Relaxed structures: Sr2Mn2OSe2F2

In Sr2Mn2OSe2F2, one Se atom in 8 was replaced by S, As or Bi. All runs used one cell of 36 atoms, in which the atoms and the lattice relaxed.

Sr2Mn2OSe2F2 (I4/mmm), spin-polarized, relaxed in r2SCAN:
{"group": "I4/mmm", "cell": {"a": 4.129, "c": 18.978}, "sites": [["F", "4d", 0, 0.5, 0.25], ["Mn", "4c", 0, 0.5, 0], ["O", "2a", 0, 0, 0], ["Se", "4e", 0, 0, 0.4003], ["Sr", "4e", 0, 0, 0.1768]]}

Sr2Mn2OSe2F2 (I4/mmm), spin-polarized, relaxed in PBEsol:
{"group": "I4/mmm", "cell": {"a": 4.05, "c": 18.888}, "sites": [["F", "4d", 0, 0.5, 0.25], ["Mn", "4c", 0, 0.5, 0], ["O", "2a", 0, 0, 0], ["Se", "4e", 0, 0, 0.4012], ["Sr", "4e", 0, 0, 0.1758]]}

S substituting for Se in Sr2Mn2OSe2F2 (I4/mmm), 1 in 8, spin-polarized, relaxed in r2SCAN:
36
Lattice="0 -8.2454 0.0002 8.2453 0 -0.0003 -2.0617 -2.0615 9.4414" pbc="T T T"
Se 2.052 -6.193 1.877
Se 6.193 -6.194 1.872
Se 2.052 -2.052 1.873
Se 6.193 -2.052 1.877
Sr 4.127 -4.118 3.331
Sr -0.004 -8.249 3.395
Sr 4.126 -8.25 3.373
Sr -0.004 -4.119 3.372
F 2.069 -8.248 4.746
F -0.003 -6.177 4.746
F 4.125 -6.168 4.733
F 2.077 -4.12 4.733
F 6.168 -4.12 4.746
F 4.126 -2.077 4.746
F 6.176 -8.248 4.758
F -0.003 -2.069 4.758
Sr 2.077 -6.168 6.134
Sr 6.168 -6.169 6.151
Sr 2.076 -2.077 6.151
Sr 6.169 -2.077 6.168
Se 4.114 -8.237 7.541
Se 0.008 -4.131 7.541
Se 0.008 -8.237 7.552
S 4.113 -4.133 7.621
O 6.179 -2.067 9.32
Mn 2.066 -8.246 9.435
Mn 6.178 -8.246 9.428
Mn -0.001 -6.179 9.435
O 2.066 -6.18 9.417
Mn 4.123 -6.161 9.401
O 6.179 -6.179 9.364
Mn 2.084 -4.122 9.401
Mn 6.162 -4.122 9.4
Mn -0.001 -2.067 9.428
O 2.066 -2.066 9.364
Mn 4.123 -2.083 9.399

S substituting for Se in Sr2Mn2OSe2F2 (I4/mmm), 1 in 8, spin-polarized, relaxed in PBEsol:
36
Lattice="-0.0001 -8.0926 0.0006 8.0924 0.0001 -0.0006 -2.0238 -2.0238 9.3859" pbc="T T T"
Mn 4.051 -6.069 0.003
Mn 2.023 -4.041 0.004
O 4.051 -4.041 0.057
Se 2 -6.093 1.85
Se 6.091 -6.094 1.841
Se 1.999 -2.001 1.842
Se 6.091 -2.001 1.848
Sr 4.053 -8.101 3.334
Sr -0.009 -4.039 3.333
Sr 4.053 -4.039 3.269
Sr -0.008 -8.101 3.379
F 2.034 -8.1 4.722
F 6.057 -8.1 4.748
F -0.007 -6.058 4.721
F 4.053 -6.052 4.688
F 2.041 -4.04 4.688
F 6.05 -4.04 4.716
F -0.007 -2.036 4.749
F 4.052 -2.042 4.717
Sr 2.043 -6.049 6.095
Sr 6.048 -6.05 6.135
Sr 2.043 -2.045 6.136
Sr 6.049 -2.044 6.173
Se 0.02 -8.072 7.525
Se 4.025 -8.072 7.519
Se 0.02 -4.068 7.518
S 4.019 -4.074 7.593
O 6.062 -2.03 9.182
O 6.063 -6.064 9.305
Mn 4.046 -6.04 9.342
Mn 2.052 -4.046 9.342
Mn 6.048 -4.044 9.345
O 2.028 -2.029 9.301
Mn 4.048 -2.043 9.346
Mn 6.066 -8.095 9.366
Mn -0.002 -2.027 9.366

S substituting for Se in Sr2Mn2OSe2F2 (I4/mmm), 1 in 8, spin-polarized, relaxed in HSE06:
36
Lattice="0 -8.2854 0.0001 8.2852 0 -0.0002 -2.0715 -2.0714 9.4712" pbc="T T T"
Se 2.065 -6.22 1.882
Se 6.22 -6.221 1.878
Se 2.065 -2.065 1.878
Se 6.22 -2.065 1.883
Sr -0.004 -8.289 3.41
Sr 4.146 -8.289 3.393
Sr -0.004 -4.139 3.393
Sr 4.146 -4.139 3.357
F 2.078 -8.287 4.76
F 6.207 -8.287 4.769
F -0.002 -6.207 4.76
F 4.145 -6.199 4.755
F 2.087 -4.141 4.754
F 6.199 -4.141 4.764
F -0.002 -2.078 4.769
F 4.145 -2.087 4.764
Sr 2.085 -6.2 6.156
Sr 6.2 -6.2 6.17
Sr 2.085 -2.085 6.169
Sr 6.2 -2.085 6.181
Se 0.006 -8.28 7.572
Se 4.136 -8.279 7.561
Se 0.006 -4.148 7.561
S 4.136 -4.149 7.65
O 2.075 -6.21 9.427
Mn 4.143 -6.192 9.431
O 6.209 -6.21 9.388
Mn 2.093 -4.142 9.431
Mn 6.192 -4.142 9.428
O 2.075 -2.076 9.388
Mn 4.143 -2.093 9.428
O 6.209 -2.076 9.359
Mn 2.077 -8.286 9.463
Mn 6.208 -8.286 9.457
Mn -0.001 -6.209 9.462
Mn -0.001 -2.077 9.457

As substituting for Se in Sr2Mn2OSe2F2 (I4/mmm), 1 in 8, spin-polarized, relaxed in r2SCAN:
36
Lattice="0.0001 -8.2273 0.0002 8.2273 -0.0001 -0.0001 -2.057 -2.057 9.5055" pbc="T T T"
O 0.012 -8.216 0.03
O 4.102 -8.216 0.041
Mn 4.126 -6.17 0.032
Mn 8.215 -6.171 0.03
O 0.012 -4.125 0.041
Mn 2.057 -4.102 0.032
O 4.102 -4.125 0.049
Mn 2.057 -0.012 0.03
Se 2.054 -6.173 1.903
Se 6.173 -6.173 1.865
Se 2.054 -2.054 1.865
Se 6.173 -2.054 1.932
Sr 4.124 -8.238 3.339
Sr -0.01 -4.103 3.339
Sr 4.124 -4.103 3.346
Sr -0.01 -8.238 3.357
F 2.061 -8.232 4.745
F -0.005 -6.167 4.745
F 4.119 -6.176 4.727
F 2.051 -4.109 4.727
F 6.176 -4.119 4.746
F 4.109 -2.051 4.746
F 6.167 -8.223 4.764
F 0.005 -2.061 4.764
Sr 2.066 -6.162 6.123
Sr 6.162 -6.162 6.142
Sr 2.065 -2.065 6.142
Sr 6.162 -2.066 6.141
Se 0.003 -8.225 7.64
Se 4.111 -8.225 7.633
Se 0.002 -4.116 7.633
As 4.111 -4.116 7.712
Mn 4.113 -6.116 9.433
Mn 2.111 -4.115 9.433
Mn 6.115 -4.114 9.431
Mn 4.113 -2.112 9.431

As substituting for Se in Sr2Mn2OSe2F2 (I4/mmm), 1 in 8, spin-polarized, relaxed in PBEsol:
36
Lattice="0.0001 -8.0664 0.0001 8.0664 -0.0001 -0.0001 -2.0167 -2.0167 9.4579" pbc="T T T"
O 0.017 -8.05 0.028
O 4.016 -8.05 0.036
Mn 8.054 -6.05 0.038
Mn 4.046 -6.05 0.039
O 0.017 -4.05 0.036
Mn 2.017 -4.021 0.039
O 4.017 -4.05 0.043
Mn 2.016 -0.013 0.038
Se 6.051 -6.051 1.842
Se 2.015 -2.016 1.842
Se 2.015 -6.051 1.895
Se 6.051 -2.015 1.871
Sr -0.008 -8.074 3.316
Sr 4.041 -8.074 3.304
Sr -0.008 -4.026 3.304
Sr 4.041 -4.026 3.309
F 2.019 -8.071 4.72
F 6.047 -8.066 4.732
F 4.038 -6.052 4.719
F -0.005 -6.047 4.72
F 2.014 -4.028 4.719
F 6.052 -4.033 4.731
F 0 -2.019 4.732
F 4.033 -2.014 4.731
Sr 2.018 -6.048 6.115
Sr 6.048 -6.048 6.13
Sr 2.018 -2.018 6.13
Sr 6.048 -2.018 6.131
Se 0.002 -8.064 7.611
Se 4.031 -8.064 7.624
Se 0.002 -4.036 7.624
As 4.031 -4.035 7.696
Mn 4.033 -5.984 9.37
Mn 2.083 -4.034 9.37
Mn 5.983 -4.033 9.37
Mn 4.033 -2.084 9.37

Bi substituting for Se in Sr2Mn2OSe2F2 (I4/mmm), 1 in 8, spin-polarized, relaxed in r2SCAN:
36
Lattice="0.0007 -8.264 -0.0069 8.2822 -0.0007 0.0068 -2.0624 -2.0577 9.6121" pbc="T T T"
Mn 2.069 -8.264 0.041
Mn 0.004 -6.2 0.039
Mn 4.135 -6.199 0.048
Mn 2.071 -4.134 0.048
Mn 0.006 -2.064 0.049
Mn 6.214 -8.261 0.051
O 4.129 -4.146 0.113
Mn 6.212 -4.141 0.054
Mn 4.131 -2.065 0.053
O 4.123 -8.246 0.187
O 0.017 -4.151 0.189
O 0.023 -8.241 0.253
Se 2.098 -6.173 1.929
Se 6.195 -6.172 1.91
Se 2.098 -2.082 1.918
Se 6.2 -2.078 1.979
Sr 0.006 -8.26 3.247
Sr 4.146 -8.262 3.302
Sr 0.004 -4.127 3.297
Sr 4.146 -4.127 3.405
F 2.059 -8.259 4.719
F 6.234 -8.25 4.72
F 0.005 -6.209 4.718
F 0.015 -2.046 4.722
F 4.146 -6.235 4.756
F 2.032 -4.129 4.751
F 6.256 -4.14 4.756
F 4.135 -2.025 4.765
Sr 2.037 -6.228 6.093
Sr 6.254 -6.23 6.096
Sr 2.035 -2.029 6.097
Sr 6.254 -2.029 6.073
Se 0.001 -8.264 7.723
Bi 4.146 -4.128 7.695
Se 4.156 -8.274 7.759
Se -0.008 -4.118 7.762

Bi substituting for Se in Sr2Mn2OSe2F2 (I4/mmm), 1 in 8, spin-polarized, relaxed in PBEsol:
36
Lattice="0.0005 -8.1018 -0.0011 8.1018 -0.0005 0.0011 -2.024 -2.024 9.5656" pbc="T T T"
Mn 6.074 -4.046 0.019
Mn 4.056 -2.028 0.019
Mn 8.095 -2.027 0.021
Mn 6.075 -0.007 0.021
Mn 2.025 -8.108 0.057
Mn -0.005 -6.077 0.057
Mn 4.055 -6.076 0.056
O 4.03 -4.072 0.123
Mn 2.026 -4.048 0.056
O 0.022 -8.081 0.209
O 4.03 -8.081 0.171
O 0.021 -4.072 0.171
Se 2.041 -6.061 1.915
Se 6.064 -6.061 1.889
Se 2.041 -2.038 1.889
Se 6.064 -2.038 1.917
Sr -0.003 -8.105 3.231
Sr 4.057 -8.105 3.274
Sr -0.003 -4.046 3.274
Sr 4.056 -4.046 3.365
F 2.014 -8.102 4.702
F 6.091 -8.096 4.706
F 0 -6.088 4.702
F 4.054 -6.11 4.74
F 6.112 -4.056 4.745
F 1.993 -4.048 4.74
F 0.006 -2.011 4.706
F 4.047 -1.991 4.745
Sr 1.988 -6.114 6.092
Sr 6.117 -6.115 6.099
Sr 1.987 -1.985 6.099
Sr 6.116 -1.986 6.087
Se -0.002 -8.104 7.714
Bi 4.054 -4.048 7.655
Se 4.058 -8.107 7.76
Se -0.004 -4.044 7.76
